Relaxed surfaces of SrV2O6 (Pnma)

Miller indices refer to the conventional cell with roughly a = 9.7 Å, b = 3.7 Å, c = 12.6 Å. A slab's termination, or an adsorbate's site, needn't be the most stable one. Unless it was free, the lattice is the bulk crystal's, which may come from another functional.

A (010) slab (72 O, 12 Sr and 24 V atoms), relaxed in r2SCAN:
108
Lattice="9.6885 0 0 0 12.7202 0 0 0 24.5134" pbc="T T F"
O 7.039 2.513 7.009
O 2.195 3.847 7.009
O 1.44 6.96 7.207
O 6.285 12.121 7.207
O 9.461 9.044 7.534
O 4.617 10.036 7.534
O 8.616 0.493 7.718
O 3.772 5.867 7.718
O 7.789 6.937 7.709
O 2.945 12.143 7.709
V 7.033 1.05 7.769
Sr 1.318 1.592 7.769
Sr 6.163 4.768 7.769
V 2.188 5.31 7.769
V 9.526 7.452 7.808
V 4.682 11.628 7.808
O 4.856 1.291 7.909
O 0.012 5.069 7.909
Sr 3.684 8.023 9.21
Sr 8.528 11.057 9.21
O 7.042 8.989 9.355
O 2.197 10.091 9.355
O 6.73 1.146 9.54
V 4.657 1.817 9.514
O 0.162 2.907 9.519
O 5.006 3.453 9.519
V 9.501 4.544 9.514
O 1.886 5.214 9.54
O 5.81 6.65 9.513
V 7.312 7.399 9.494
V 2.467 11.682 9.494
O 0.965 12.43 9.513
O 9.441 7.337 9.559
O 4.597 11.744 9.559
O 2.993 1.542 9.686
O 7.837 4.818 9.686
O 1.682 7.719 11.231
O 4.587 9.468 11.16
O 9.431 9.612 11.16
O 6.527 11.362 11.231
O 8.632 0.292 11.308
O 3.788 6.068 11.308
O 7.824 7.192 11.315
O 2.98 11.888 11.315
V 7.212 1.192 11.391
O 5.15 1.284 11.387
O 0.306 5.076 11.387
V 2.368 5.169 11.391
V 0.053 8.003 11.372
V 4.897 11.077 11.372
Sr 1.201 1.58 11.46
O 7.643 2.729 11.538
O 2.799 3.631 11.538
Sr 6.045 4.78 11.46
O 6.889 9.089 12.976
O 2.045 9.991 12.976
V 4.791 1.643 13.142
V 9.636 4.717 13.142
V 7.32 7.552 13.123
O 9.383 7.644 13.127
Sr 3.643 7.94 13.053
Sr 8.487 11.141 13.053
O 4.538 11.436 13.127
V 2.476 11.529 13.123
O 6.708 0.832 13.199
O 1.864 5.528 13.199
O 5.901 6.652 13.205
O 1.056 12.428 13.205
O 3.162 1.359 13.283
O 8.006 5.001 13.283
O 0.257 3.108 13.354
O 5.102 3.252 13.354
O 1.852 7.902 14.827
O 6.696 11.178 14.827
O 8.723 0.29 15
O 5.091 0.977 14.954
V 7.221 1.038 15.019
V 2.377 5.322 15.019
O 0.247 5.384 14.954
O 3.879 6.07 15
O 7.803 7.506 14.973
V 0.188 8.177 15
O 4.682 9.268 14.995
O 9.526 9.813 14.995
V 5.032 10.904 15
O 2.959 11.574 14.973
O 7.491 2.629 15.159
O 2.647 3.731 15.159
Sr 1.161 1.663 15.304
Sr 6.005 4.697 15.304
O 9.677 7.651 16.604
O 4.833 11.429 16.604
V 5.006 1.092 16.706
V 0.162 5.268 16.706
V 7.5 7.41 16.745
Sr 3.526 7.952 16.745
Sr 8.37 11.129 16.745
V 2.656 11.67 16.745
O 6.744 0.577 16.805
O 1.9 5.783 16.805
O 5.916 6.853 16.796
O 1.072 12.228 16.796
O 5.072 2.684 16.979
O 0.228 3.676 16.979
O 3.404 0.6 17.307
O 8.248 5.761 17.307
O 7.494 8.874 17.504
O 2.65 10.207 17.504
